Relaxed structures: Fm-3m RbCl(100) on Pbcn AlTaO4(010)

1 cell of RbCl(100) on 1 of AlTaO4(010), with [01-1] along [100]; the film is strained by +2.5% and −3.7% in the plane and +0.4% along its normal. The learned potential PET-MAD placed the film on the substrate, for up to three pairs of terminations. DFT then relaxed up to 6 Å on each side of the interface, with the rest of the substrate held and the rest of the film rigid, and the same atoms of each slab alone.

The interface (8 Al, 6 Cl, 32 O, 6 Rb and 8 Ta atoms), relaxed in r2SCAN+rVV10:
60
Lattice="4.4625 0 0 0 4.7488 0 0 0 53.76" pbc="T T F"
O 3.284 2.503 6.813
O 1.181 4.622 6.812
Al 0 1.188 7.174
Ta 2.231 3.562 7.995
O 3.498 0.291 8.354
O 0.965 2.085 8.354
O 3.224 2.721 9.732
O 1.238 4.404 9.733
Ta 4.462 1.187 10.034
Al 2.231 3.561 11.1
O 3.275 0.355 11.24
O 1.19 2.018 11.239
O 3.27 2.737 12.518
O 1.193 4.386 12.518
Al 2.231 1.187 12.605
Ta 0 3.562 13.769
O 3.242 0.387 13.983
O 1.221 1.987 13.983
O 3.452 2.762 15.397
O 1.01 4.362 15.397
Ta 2.231 1.187 15.611
Al 0 3.562 16.774
O 3.424 0.363 16.862
O 1.039 2.011 16.862
O 3.424 2.737 18.148
O 1.039 4.386 18.148
Al 0 1.187 18.235
Ta 2.231 3.562 19.399
O 3.452 0.387 19.613
O 1.01 1.987 19.613
O 3.242 2.762 21.026
O 1.221 4.362 21.026
Ta 0 1.187 21.24
Al 2.231 3.562 22.404
O 3.27 0.363 22.491
O 1.193 2.011 22.491
O 3.274 2.736 23.776
O 1.187 4.386 23.776
Al 2.231 1.187 23.885
Ta 4.462 3.562 25.011
O 3.229 0.365 25.248
O 1.234 2.01 25.248
O 3.517 2.692 26.681
O 0.945 4.432 26.68
Ta 2.231 1.188 26.928
Al 0 3.563 27.95
O 3.254 0.176 28.151
O 1.207 2.199 28.151
Cl 0.005 3.567 30.476
Rb 2.237 1.193 30.55
Cl 2.247 1.192 33.841
Rb 0.016 3.567 33.807
Rb 2.252 1.187 37.095
Cl 0.021 3.561 37.095
Cl 2.252 1.187 40.383
Rb 0.021 3.561 40.383
Rb 2.259 1.194 43.672
Cl 0.024 3.569 43.684
Cl 2.247 1.192 46.935
Rb 0.018 3.566 46.933

The strained slab of Fm-3m RbCl(100) alone (6 Cl and 6 Rb atoms), relaxed in r2SCAN+rVV10:
12
Lattice="4.4625 0 0 0 4.7488 0 0 0 30.24" pbc="T T F"
Rb 2.232 1.2 6.923
Cl 0.003 3.576 6.927
Cl 2.256 1.189 10.176
Rb 0.03 3.558 10.187
Rb 2.254 1.185 13.477
Cl 0.023 3.559 13.477
Cl 2.254 1.185 16.766
Rb 0.023 3.559 16.766
Rb 2.262 1.192 20.054
Cl 0.027 3.567 20.066
Cl 2.249 1.19 23.317
Rb 0.02 3.563 23.315
